Relaxed structures: amorphous SiO2/HfO2 with an oxide layer of 75% Ta and 25% W

Each slab has the added oxide between SiO2 below and HfO2 above. Learned potentials melted, quenched and relaxed it. DFT then relaxed only its middle, for up to 12 steps.

A slab (Hf24O117Si24Ta6W2), relaxed in r2SCAN:
173
Lattice="10.5 0 0 0 10.5 0 0 0 30" pbc="T T F"
O 2.996 5.014 5.061
O 5.246 6.572 5.402
O 5.366 3.873 5.462
Si 4.455 5.193 5.764
O 0.257 4.085 6.026
O 7.318 8.254 5.997
Si 1.819 4.564 6.129
O 7.016 1.911 6.201
O 10.146 8.079 6.351
Si 5.887 7.631 6.487
O 3.101 0.407 6.582
O 2.465 3.141 6.65
Si 5.922 2.995 6.722
O 4.772 8.794 6.74
O 1.563 6.036 6.792
Si 8.675 8.676 6.834
O 8.685 10.321 6.883
Si 8.118 1.306 7.235
Si 0.922 7.451 7.231
O 2.119 8.527 7.169
Si 3.167 1.871 7.33
O 9.255 2.443 7.346
Si 3.418 9.474 7.315
O 4.248 5.209 7.422
O 4.739 2.2 7.478
Si 10.026 3.853 7.479
O 6.521 4.073 7.813
O 9.201 5.213 7.88
O 6.17 6.789 7.86
Si 5.619 5.339 8.332
O 8.483 7.932 8.26
O 7.323 1.287 8.65
O 0.644 3.569 8.633
O 0.328 7.123 8.725
O 2.486 1.594 8.786
Si 9.276 6.598 8.778
O 3.622 9.763 8.918
Si 2.715 0.307 9.738
O 5.692 5.295 9.916
O 1.204 10.24 9.94
Si 7.493 0.425 10.037
O 7.348 9.301 10.169
Si 0.675 3.534 10.294
O 8.563 6.669 10.25
O 9.063 0.685 10.379
O 2.05 4.245 10.732
Si 0.103 0.543 10.836
O 6.313 1.072 10.938
O 0.689 2.044 10.924
O 4.464 3.091 10.914
O 3.598 0.647 11.049
Si 7.749 7.924 10.979
O 9.927 4.277 11.085
Si 4.871 1.593 11.431
Si 5.576 5.839 11.435
O 6.314 7.29 11.454
Si 3.384 4.113 11.611
O 3.984 5.628 11.729
O 8.72 8.345 12.218
O 0.145 10.213 12.194
O 6.242 4.96 12.635
Si 9.503 4.302 12.677
O 4.968 1.658 13.043
O 3.1 3.446 13.079
Si 9.68 9.302 13.102
O 8.861 2.896 13.179
O 8.599 5.578 13.168
O 0.401 4.492 13.524
Si 7.11 5.608 13.87
O 8.702 10.342 13.874
Si 4.086 2.589 14.04
O 0.215 8.582 14.12
O 6.352 6.985 14.358
O 3.34 8.153 14.354
O 0.445 1.313 14.467
Ta 9.048 1.544 14.609
O 1.491 6.309 14.922
O 6.997 1.526 15.036
O 5.019 3.48 14.963
O 5.344 9.592 15.12
O 3.643 1.404 15.153
W 0.783 4.669 15.331
O 7.238 4.766 15.25
Ta 1.709 8.2 15.27
O 2.083 3.469 15.425
Ta 4.939 7.692 15.516
O 9.863 3.49 15.707
Ta 5.595 0.758 15.879
Hf 1.695 1.394 15.958
O 4.628 5.715 16.084
O 1.837 9.924 16.307
O 9.13 1.159 16.43
O 9.843 5.814 16.391
Ta 5.988 4.089 16.519
O 3.113 7.69 16.754
O 0.608 7.888 17
O 5.672 8.026 17.177
O 5.304 2.326 17.261
O 1.587 5.181 17.25
O 6.353 0.022 17.457
O 7.553 3.316 17.499
O 1.002 2.185 17.599
Hf 9.59 2.686 17.636
Hf 3.51 5.929 17.825
W 0.042 6.221 17.986
O 5.539 5.024 18.18
Ta 1.742 9.047 18.361
O 3.386 10.101 18.545
O 0.342 10.197 18.64
Hf 6.748 1.67 18.747
O 9.865 4.521 18.849
O 9.361 7.196 18.915
O 1.623 7.03 18.96
Hf 5.349 9.06 18.953
O 8.787 1.419 19.098
O 4.121 7.336 19.197
O 3.429 4.393 19.311
O 5.402 0.615 19.751
O 6.946 8.564 19.904
O 6.857 3.134 20.21
Hf 5.495 4.642 20.158
O 1.922 9.132 20.349
Hf 10.301 0.613 20.375
O 1.684 1.621 20.478
O 7.186 5.717 20.455
Hf 3.491 0.484 20.59
Hf 8.667 4.199 20.684
Hf 8.406 7.584 20.708
Hf 2.821 7.242 20.82
Hf 2.399 3.688 20.873
O 4.118 2.511 21.148
O 1.796 5.56 21.1
O 4.342 9.223 21.14
O 9.592 9.336 21.121
O 9.774 2.503 21.184
O 4.439 5.871 21.293
O 9.573 5.864 21.253
O 3.129 0.59 22.835
O 8.38 0.59 22.824
O 3.131 4.069 22.833
O 8.381 4.068 22.826
O 3.143 7.579 22.83
O 8.394 7.579 22.82
O 0.41 0.581 23.031
O 5.658 0.581 23.03
O 0.411 4.074 23.031
O 5.659 4.074 23.03
O 0.421 7.577 23.021
O 5.669 7.578 23.018
Hf 4.542 2.328 23.321
Hf 9.794 2.327 23.314
Hf 4.554 5.827 23.312
Hf 9.807 5.825 23.308
Hf 4.554 9.328 23.314
Hf 9.806 9.328 23.306
Hf 1.884 0.578 24.422
Hf 7.137 0.579 24.413
Hf 1.886 4.074 24.421
Hf 7.137 4.074 24.414
Hf 1.892 7.576 24.415
Hf 7.144 7.577 24.406
O 0.736 2.327 24.844
O 3.18 2.329 24.802
O 5.989 2.329 24.843
O 8.431 2.329 24.793
O 0.747 5.83 24.838
O 3.188 5.826 24.785
O 5.999 5.832 24.834
O 8.439 5.826 24.776
O 0.746 9.324 24.837
O 3.188 9.33 24.786
O 6 9.325 24.836
O 8.439 9.33 24.775

A slab (Hf24O117Si24Ta6W2), relaxed in r2SCAN:
173
Lattice="10.5 0 0 0 10.5 0 0 0 30" pbc="T T F"
O 10.183 8.895 5.12
O 0.717 1.18 5.343
O 9.416 6.224 5.391
O 10.373 3.712 5.469
O 7.665 4.291 5.741
O 4.187 0.811 5.838
Si 0.645 10.102 5.815
O 5.076 3.48 5.883
Si 9.2 7.764 5.886
O 7.568 8.087 5.94
O 2.51 2.918 6.02
Si 9.216 4.729 6.045
O 2.205 9.547 5.971
Si 0.905 2.618 6.146
O 4.89 8.663 6.293
Si 3.995 2.358 6.412
Si 6.223 4.49 6.489
O 5.842 6.102 6.45
Si 3.746 9.859 6.511
Si 6.169 7.696 6.749
O 10.27 10.38 7.149
O 9.73 7.758 7.421
O 9.373 4.705 7.675
O 0.59 2.769 7.766
O 4.166 2.169 8.032
O 6.368 3.982 8.017
O 3.679 10.112 8.132
Si 9.988 9.17 8.162
O 6.127 0.39 8.313
O 6.428 7.874 8.372
Si 10.389 3.931 8.688
Si 4.596 0.791 8.794
O 0.977 9.071 8.783
O 8.571 9.499 8.839
O 0.946 5.049 9.192
Si 7.354 10.464 9.352
Si 6.41 4.513 9.516
O 7.44 5.748 9.517
O 8.216 1.277 9.602
Si 7.083 7.273 9.786
O 9.673 3.328 10.002
O 4.948 5.007 10.036
Si 1.371 8.838 10.347
O 4.441 0.859 10.365
O 7.029 3.369 10.44
O 1.835 7.305 10.359
Si 8.395 2.522 10.572
Si 1.223 5.822 10.581
O 8.369 7.796 10.684
O 6.711 9.868 10.752
O 5.902 7.423 10.881
O 2.351 9.973 10.98
Si 4.004 4.85 11.338
O 2.459 5.164 11.31
O 0.106 8.9 11.314
O 3.859 3.248 11.543
O 10.422 5.654 11.518
Si 3.768 10.489 11.543
Si 6.046 8.742 11.802
Si 9.209 8.434 11.931
O 4.528 9.188 12.044
O 8.591 1.988 12.085
O 8.009 4.989 12.644
O 8.739 9.867 12.556
O 4.578 5.57 12.675
O 4.026 1.035 12.795
Si 4.531 2.621 12.817
O 6.096 3.035 12.78
Si 9.506 5.649 12.861
O 9.339 7.28 13.091
O 6.745 8.42 13.236
Ta 8.333 0.868 13.642
Si 7.091 4.029 13.604
O 10.146 4.749 14.046
O 6.574 0.691 14.27
O 4.077 2.883 14.337
O 8.051 2.995 14.427
O 3.15 7.296 14.352
Ta 4.612 6.013 14.549
O 6.24 4.925 14.638
O 9.868 1.363 14.706
O 4.106 9.77 14.806
Hf 4.664 1.128 15.121
O 8.603 9.751 15.146
Ta 7.25 8.336 15.202
O 5.527 7.402 15.38
O 1.211 9.528 15.397
Hf 9.814 3.349 15.455
O 8.235 6.896 15.692
Ta 2.86 8.661 15.654
O 3.604 5.192 15.93
O 3.141 1.155 16.412
Hf 10.218 10.378 16.383
O 0.61 4.661 16.485
O 5.833 2.059 16.607
O 1.907 7.074 16.601
O 0.335 1.99 16.793
O 8.315 3.482 16.951
W 2.146 5.34 17.086
O 7.039 8.773 17.122
O 3.766 8.912 17.343
O 8.3 0.84 17.604
O 2.675 3.531 17.613
Ta 2.015 1.804 17.726
W 7.212 2.291 17.687
O 9.644 8.806 17.73
Hf 8.206 6.831 17.794
O 1.124 10.435 17.97
O 9.544 5.637 18.48
O 6.566 6.016 18.541
O 2.416 5.778 18.819
Hf 7.631 9.608 18.906
O 6.039 0.496 18.988
O 3.282 0.92 19.052
Hf 4.203 9.562 19.129
O 6.739 2.98 19.281
Hf 0.482 9.16 19.407
O 8.103 7.802 19.624
O 1.371 2.377 19.716
O 9.412 10.342 19.74
O 5.77 8.58 19.844
O 2.623 8.623 19.939
O 0.405 7.346 20.165
O 9.459 3.407 20.272
Hf 9.707 5.437 20.402
Hf 6.268 6.656 20.376
Hf 2.409 6.663 20.627
Hf 9.772 1.58 20.748
Hf 5.949 1.669 20.692
Ta 2.781 1.698 20.776
O 4.213 2.867 20.838
O 4.381 6.057 20.981
O 4.349 0.315 21.154
O 1.025 0.353 21.165
O 7.786 0.91 21.153
O 1.068 5.234 21.244
O 7.83 5.581 21.182
O 2.639 1.592 22.815
O 6.138 1.59 22.816
O 9.645 1.594 22.817
O 2.638 6.842 22.814
O 6.142 6.838 22.812
O 9.649 6.844 22.815
O 2.636 4.314 23.012
O 6.138 4.312 23.009
O 9.639 4.315 23.009
O 2.64 9.565 23.015
O 6.139 9.562 23.009
O 9.641 9.565 23.014
Hf 0.89 0.18 23.302
Hf 4.389 0.178 23.3
Hf 7.889 0.177 23.301
Hf 0.888 5.431 23.298
Hf 4.386 5.427 23.294
Hf 7.888 5.427 23.296
Hf 2.635 2.842 24.401
Hf 6.136 2.84 24.4
Hf 9.639 2.844 24.401
Hf 2.64 8.091 24.401
Hf 6.139 8.088 24.398
Hf 9.642 8.093 24.403
O 4.387 1.545 24.774
O 7.885 1.545 24.772
O 0.889 1.55 24.774
O 0.885 3.992 24.827
O 4.387 3.986 24.822
O 7.887 3.988 24.823
O 0.889 6.798 24.774
O 4.39 6.793 24.767
O 7.89 6.795 24.767
O 0.891 9.24 24.831
O 4.391 9.235 24.826
O 7.887 9.237 24.826

A slab (Hf24O117Si24Ta6W2), relaxed in r2SCAN:
173
Lattice="10.5 0 0 0 10.5 0 0 0 30" pbc="T T F"
O 1.71 0.561 5.212
O 2.025 3.406 5.34
O 2.77 6.049 5.602
O 9.518 6.581 5.592
O 8.828 3.955 5.651
O 4.935 7.755 5.715
O 2.35 8.626 5.72
O 10.242 9.147 5.686
Si 1.447 2 5.933
O 10.325 1.927 6.056
Si 1.227 9.735 6.056
O 7.623 1.511 6.161
Si 3.375 7.465 6.17
Si 2.111 4.739 6.316
O 7.717 8.217 6.267
Si 8.882 2.516 6.428
Si 9.522 5.212 6.435
Si 9.323 7.994 6.374
Si 6.15 8.318 6.687
O 0.576 4.932 6.814
O 5.924 9.937 6.779
Si 6.875 0.625 7.327
O 2.175 1.933 7.39
O 3.033 4.495 7.611
O 1.116 10.161 7.645
O 8.635 5.38 7.802
O 3.365 7.484 7.796
O 9.944 7.774 7.88
O 8.842 2.826 8.026
O 5.944 7.46 8.067
O 8.086 10.448 8.172
O 5.98 1.523 8.319
Si 1.67 0.915 8.543
Si 8.258 4.146 8.777
Si 4.543 7.228 8.885
O 6.67 3.954 9.001
Si 3.275 4.393 9.207
O 2.857 0.268 9.442
Si 5.743 2.712 9.424
O 4.193 3.082 9.362
O 0.72 1.729 9.539
O 4.126 5.761 9.544
Si 9.852 7.846 9.503
Si 8.107 10.332 9.79
O 9.027 9.088 10.043
O 6.601 9.916 10.089
O 1.966 4.006 10.18
O 9.072 4.128 10.166
O 9.019 6.653 10.215
O 0.779 8.099 10.24
O 4.64 8.207 10.188
O 8.598 1.015 10.786
Si 1.332 2.599 10.797
O 6.096 2.66 11.012
Si 5.478 9.317 11.028
Si 3.07 0.295 11.059
Si 8.78 5.367 11.152
O 4.611 0.105 11.44
O 2.522 1.746 11.519
O 7.209 5.208 11.588
Si 0.944 8.867 11.694
O 2.424 9.477 11.743
O 0.097 2.444 11.856
O 0.017 10.177 11.903
Si 9.703 1.068 12.002
Si 6.512 3.781 12.125
O 9.842 5.408 12.36
O 6.192 8.737 12.378
O 0.701 7.695 12.783
O 7.734 3.153 12.954
O 5.296 4.151 13.119
Si 10.205 6.603 13.386
O 9.044 1.034 13.505
O 8.769 7.341 13.675
Ta 6.979 7.842 13.827
O 5.894 6.438 14.042
O 6.296 1.414 14.352
W 8.139 2.28 14.586
O 0.315 5.909 14.709
O 1.379 9.711 14.666
O 9.446 3.398 14.997
Ta 5.373 4.734 14.977
O 6.847 3.766 15.365
O 3.779 3.983 15.468
O 6.837 8.496 15.531
O 3.932 0.846 15.612
O 3.993 8.413 15.637
Ta 2.543 9.854 15.946
O 1.226 3.14 15.967
W 0.29 4.679 16.119
Ta 5.876 1.124 16.172
O 7.878 1.42 16.222
Hf 3.055 2.481 16.712
O 5.43 6.038 16.652
Ta 5.316 7.97 16.784
O 1.881 0.846 17.123
O 9.331 4.915 17.112
O 5.175 2.465 17.209
O 1.513 5.383 17.175
O 5.699 10.008 17.186
O 2.022 8.867 17.453
O 4.618 8.172 18.516
O 2.984 3.177 18.579
O 7.188 3.745 18.894
O 7.179 6.252 18.926
Hf 1.596 10.219 18.882
O 10.314 0.908 19.016
O 0.122 3.668 18.983
O 7.34 8.944 19.013
O 10.325 8.99 19
O 3.651 0.469 19.118
O 7.213 0.884 19.111
Hf 5.561 5.007 19.083
O 3.646 5.809 19.101
Hf 8.913 4.887 19.246
O 0.127 6.181 19.172
Hf 1.791 4.877 19.313
Hf 5.497 10.114 19.352
Ta 8.835 10.128 19.571
O 2.078 8.641 20.234
O 5.178 3.439 20.346
Hf 3.511 2.147 20.408
Hf 3.698 7.414 20.425
Hf 0.114 2.333 20.498
Hf 7.048 2.401 20.454
Hf 7.171 7.528 20.523
Hf 0.215 7.603 20.499
O 8.84 3.446 20.745
O 1.762 0.912 20.824
O 1.903 3.464 20.817
O 5.371 8.707 20.802
O 5.39 0.989 20.943
O 5.496 6.13 20.865
O 8.827 6.21 20.932
O 8.844 0.923 21.016
O 1.915 6.226 20.969
O 8.885 8.797 20.972
O 0.113 2.083 22.605
O 3.619 2.079 22.611
O 7.119 2.087 22.616
O 0.118 7.329 22.602
O 3.628 7.328 22.607
O 7.134 7.335 22.61
O 0.123 4.801 22.803
O 3.624 4.8 22.807
O 7.123 4.807 22.813
O 0.121 10.056 22.795
O 3.626 10.052 22.799
O 7.124 10.056 22.806
Hf 1.872 0.668 23.084
Hf 5.374 0.671 23.097
Hf 8.872 0.675 23.09
Hf 1.873 5.914 23.088
Hf 5.374 5.919 23.096
Hf 8.876 5.922 23.092
Hf 0.119 3.33 24.195
Hf 3.62 3.329 24.199
Hf 7.121 3.336 24.203
Hf 0.124 8.583 24.185
Hf 3.625 8.582 24.189
Hf 7.129 8.584 24.195
O 1.864 2.034 24.56
O 5.367 2.037 24.573
O 8.872 2.041 24.569
O 1.871 4.477 24.622
O 5.368 4.48 24.627
O 8.873 4.485 24.624
O 1.873 7.286 24.555
O 5.379 7.287 24.565
O 8.884 7.29 24.567
O 1.875 9.728 24.61
O 5.374 9.728 24.619
O 8.877 9.734 24.617

A slab (Hf24O117Si24Ta6W2), relaxed in r2SCAN:
173
Lattice="10.5 0 0 0 10.5 0 0 0 30" pbc="T T F"
O 8.546 9.016 5.167
O 9.991 1.163 5.364
O 8.214 6.169 5.396
O 1.482 3.083 5.792
O 9.409 3.753 5.809
Si 7.879 7.685 5.93
Si 9.007 10.452 5.918
O 6.736 4.058 5.992
O 7.59 0.715 6.135
O 2.165 5.665 6.076
O 6.249 7.796 6.085
Si 10.462 2.546 6.153
Si 8.198 4.75 6.239
O 4.088 3.887 6.413
O 3.49 7.952 6.379
Si 2.477 4.132 6.56
O 5.176 10.099 6.601
Si 4.969 8.501 6.824
Si 5.566 3.624 7.041
Si 2.273 7.023 6.974
O 0.841 7.789 7.023
Si 6.334 0.602 7.154
O 9.816 9.944 7.243
O 5.664 2.043 7.354
O 8.616 7.689 7.368
O 10.492 2.224 7.735
Si 10.016 8.405 7.744
O 8.33 4.993 7.856
O 2.137 4.033 8.145
O 5.89 4.426 8.44
O 4.992 8.235 8.412
O 6.987 0.029 8.518
O 2.608 6.528 8.499
Si 7.31 4.896 9.12
O 3.019 9.565 9.099
Si 0.284 2.003 9.3
Si 2.02 5.242 9.271
O 10.171 8.143 9.335
O 1.037 0.599 9.437
Si 4.236 8.69 9.687
O 0.563 5.665 9.861
O 6.917 6.152 10.046
Si 6.552 0.101 10.088
Si 2.436 0.206 10.068
O 9.39 1.894 10.113
O 3.436 1.493 10.237
O 1.15 3.038 10.261
O 7.832 3.868 10.27
O 3.24 4.95 10.307
O 5.28 9.681 10.457
O 6.024 1.555 10.648
Si 0.011 7.119 10.623
O 3.966 7.526 10.745
O 7.808 10.116 11.032
Si 8.786 2.973 11.174
O 8.999 6.802 11.349
Si 4.568 1.816 11.354
O 2.383 9.987 11.5
Si 7.457 6.441 11.575
O 1.026 7.614 11.668
Si 3.514 4.657 11.831
Si 0.981 3.323 11.873
O 4.493 3.345 11.935
O 9.935 3.787 11.993
O 6.33 7.575 12.049
Si 4.723 7.435 12.152
O 8.152 2.033 12.34
O 2.065 4.364 12.486
O 4.291 0.826 12.643
O 1.267 1.95 12.695
O 4.358 5.853 12.671
Ta 8.211 0.196 12.774
O 7.158 5.346 12.792
Si 3.314 10.002 12.79
O 4.162 8.643 13.089
O 6.639 0.456 13.668
O 8.173 8.852 13.756
O 9.796 0.381 13.875
O 2.318 10.248 14.031
Hf 5.913 5.04 14.343
Ta 0.958 1.036 14.384
O 5.876 2.985 14.632
O 6.133 7.148 14.894
Ta 5.816 1.221 15.234
O 0.856 2.916 15.159
W 7.411 8.344 15.287
O 4.082 0.941 15.623
O 4.279 5.477 15.554
O 6.625 9.823 15.932
O 9.947 5.291 15.989
O 8.779 2.703 16.057
O 6.95 4.947 16.085
O 1.24 0.502 16.154
O 8.642 7.619 16.296
O 3.663 8.524 16.358
W 10.405 3.532 16.574
Ta 4.258 6.818 16.857
Hf 2.95 10.285 16.893
O 6.438 1.744 16.981
Ta 7.363 3.508 17.128
O 0.568 8.026 17.264
Ta 10.138 6.468 17.552
O 0.517 2.417 17.822
O 0.7 4.795 17.927
O 5.819 6.898 17.882
O 8.8 4.007 18.198
O 3.053 6.438 18.181
O 4.222 0.372 18.394
O 8.665 6.761 18.727
O 1.967 10.173 18.666
O 9.557 10.216 18.781
O 6.499 3.306 18.925
O 2.899 3.25 18.975
O 6.84 10.113 19.008
Hf 5.906 1.256 19.052
Hf 0.475 8.958 19.137
O 0.638 6.843 19.478
Hf 0.905 3.352 19.666
Hf 6.024 6.964 19.893
O 9.818 2.203 20.128
O 4.424 8.098 20.104
Hf 2.832 6.8 20.19
Hf 3.146 0.111 20.275
Hf 8.314 3.42 20.292
O 4.626 5.496 20.303
Hf 8.338 10.122 20.287
Hf 3.908 3.618 20.505
O 9.959 4.71 20.537
O 4.608 1.619 20.595
Hf 9.314 6.625 20.615
O 7.312 1.548 20.75
O 1.913 1.597 20.801
O 2.122 4.88 20.825
O 7.36 5.361 20.768
O 7.218 8.332 20.834
O 9.771 8.626 20.777
O 2.002 8.712 20.755
O 3.167 3.328 22.453
O 8.417 3.329 22.46
O 3.169 6.827 22.452
O 8.42 6.825 22.459
O 3.168 10.324 22.452
O 8.421 10.327 22.46
O 0.639 3.331 22.649
O 5.892 3.333 22.652
O 0.642 6.83 22.65
O 5.893 6.833 22.653
O 0.641 10.332 22.651
O 5.893 10.334 22.651
Hf 1.755 1.582 22.936
Hf 7.007 1.582 22.943
Hf 1.756 5.081 22.937
Hf 7.008 5.082 22.945
Hf 1.757 8.581 22.937
Hf 7.008 8.582 22.944
Hf 4.42 3.331 24.038
Hf 9.672 3.33 24.043
Hf 4.42 6.831 24.038
Hf 9.672 6.83 24.043
Hf 4.42 10.33 24.037
Hf 9.672 10.331 24.044
O 3.125 1.579 24.407
O 8.377 1.582 24.416
O 3.127 5.082 24.408
O 8.378 5.083 24.419
O 3.127 8.579 24.41
O 8.379 8.578 24.417
O 0.318 1.582 24.464
O 5.566 1.581 24.465
O 0.32 5.08 24.463
O 5.567 5.081 24.465
O 0.319 8.582 24.463
O 5.567 8.583 24.465

A slab (Hf24O117Si24Ta6W2), relaxed in r2SCAN:
173
Lattice="10.5 0 0 0 10.5 0 0 0 30" pbc="T T F"
O 1.194 2.421 5.144
O 9.444 0.815 5.503
O 1.853 4.984 5.526
O 3.773 2.955 5.569
O 1.628 7.661 5.621
O 3.962 6.274 5.847
O 5.391 8.342 5.777
O 7.312 9.922 5.802
O 5.031 0.62 5.917
Si 2.246 3.444 5.861
O 1.341 10.381 5.922
Si 0.433 1.247 5.965
O 9.752 8.802 6.092
Si 2.404 6.354 6.216
O 6.418 5.698 6.348
Si 0.856 8.887 6.36
Si 5.823 9.786 6.391
Si 8.786 10.09 6.355
Si 4.861 2.137 6.476
O 6.269 3.005 6.488
Si 5.295 6.881 6.491
Si 6.443 4.4 7.34
O 0.125 1.775 7.469
O 2.088 3.343 7.46
O 2.34 6.485 7.845
O 4.353 1.982 8.027
O 1.108 8.76 7.957
O 5.719 9.681 8.02
O 8.699 10.322 7.97
O 5.27 7.155 8.093
O 5.158 4.375 8.336
Si 0.986 2.712 8.449
O 7.704 4.504 8.371
Si 1.553 7.498 8.859
Si 5.941 8.342 8.948
Si 4.397 3.209 9.124
O 0.121 3.906 9.096
O 0.198 6.688 9.214
O 7.265 7.238 9.325
Si 8.59 0.171 9.538
O 1.722 1.796 9.528
Si 7.532 5.646 9.729
O 7.365 1.21 9.768
O 3.113 3.904 9.839
Si 10.49 5.273 9.968
O 9.992 0.723 10.073
O 2.464 7.609 10.198
O 5.258 8.666 10.318
O 5.32 2.781 10.366
O 1.915 9.929 10.401
Si 1.034 0.751 10.525
O 8.96 5.387 10.474
O 8.234 9.399 10.5
Si 6.332 1.696 10.927
O 6.438 5.261 10.933
O 1.181 5.2 11.096
Si 2.685 4.567 11.256
Si 2.392 8.737 11.381
O 5.355 0.53 11.479
O 3.916 5.541 11.711
Si 5.239 9.449 11.715
O 1.174 1.171 12.042
O 7.186 2.342 12.13
Si 8.127 9.332 12.135
Si 5.446 5.261 12.228
O 3.756 9.038 12.226
O 2.47 3.484 12.451
O 1.264 8.441 12.497
O 6.571 9.04 12.541
O 8.668 0.266 12.675
O 9.704 2.803 12.71
O 9.03 8.188 12.794
Si 8.424 1.83 13.031
O 5.243 3.899 13.203
Ta 0.992 2.608 13.281
O 5.944 6.311 13.381
Ta 0.095 8.033 13.933
O 10.472 6.148 14.103
O 1.211 1.283 14.561
O 8.188 1.965 14.592
O 3.154 5.225 14.641
O 0.909 3.867 14.853
W 4.712 3.746 14.986
O 1.72 7.575 15.073
O 3.321 2.668 15.235
W 1.556 5.726 15.231
Ta 6.319 6.721 15.245
O 5.957 8.434 15.338
O 9.87 9.168 15.279
O 8.177 6.12 15.451
O 5.965 2.696 15.682
O 5.212 5.24 15.976
Ta 1.365 2.095 16.325
Hf 7.974 2.236 16.492
O 10.004 2.17 16.637
O 1.343 5.607 16.969
O 7.553 0.342 17.113
Hf 9.019 9.334 17.084
O 1.844 0.581 17.29
O 7.626 4.102 17.308
Ta 8.542 5.927 17.337
O 6.837 6.989 17.343
O 9.604 7.483 17.41
O 2.189 3.336 17.462
O 9.868 5.099 18.524
O 10.09 9.825 18.651
O 8.003 2.161 18.832
O 7.769 8.96 18.826
O 5.506 2.207 18.919
Hf 1.289 4.359 18.904
O 5.339 9.17 18.978
Hf 6.743 0.426 19.129
O 5.32 5.697 19.064
Hf 1.328 0.253 19.207
O 0.47 2.243 19.24
Hf 6.737 3.922 19.238
O 7.738 5.887 19.211
Ta 6.379 7.465 19.328
O 2.3 9.007 19.535
O 2.207 5.992 19.604
O 2.915 3.681 20.111
O 2.915 0.753 20.391
Hf 9.373 2.183 20.41
Hf 3.863 5.54 20.437
Hf 3.932 9.37 20.441
Hf 4.202 2.238 20.478
Hf 9.309 5.666 20.514
Hf 9.153 9.127 20.462
O 8.062 0.406 20.602
O 8.1 3.881 20.686
O 4.871 7.462 20.822
O 7.544 7.646 20.838
O 5.393 0.447 20.891
O 0.129 4.125 20.898
O 10.268 7.448 20.883
O 0.065 0.328 20.955
O 5.368 3.943 20.951
O 4.117 2.212 22.585
O 9.367 2.214 22.583
O 4.116 5.715 22.583
O 9.366 5.716 22.582
O 4.115 9.213 22.582
O 9.366 9.216 22.581
O 1.395 2.207 22.779
O 6.644 2.208 22.78
O 1.394 5.705 22.779
O 6.645 5.706 22.781
O 1.394 9.207 22.779
O 6.644 9.207 22.778
Hf 0.281 0.457 23.068
Hf 5.531 0.456 23.067
Hf 0.282 3.957 23.067
Hf 5.532 3.958 23.068
Hf 0.282 7.457 23.065
Hf 5.532 7.457 23.067
Hf 2.867 2.206 24.169
Hf 8.118 2.207 24.169
Hf 2.867 5.706 24.168
Hf 8.118 5.707 24.167
Hf 2.868 9.205 24.167
Hf 8.117 9.207 24.168
O 4.163 0.458 24.539
O 9.413 0.462 24.541
O 4.162 3.961 24.54
O 9.413 3.962 24.537
O 4.162 7.461 24.54
O 9.413 7.462 24.538
O 1.722 0.456 24.593
O 6.972 0.457 24.592
O 1.721 3.955 24.593
O 6.972 3.957 24.596
O 1.722 7.455 24.591
O 6.973 7.457 24.593
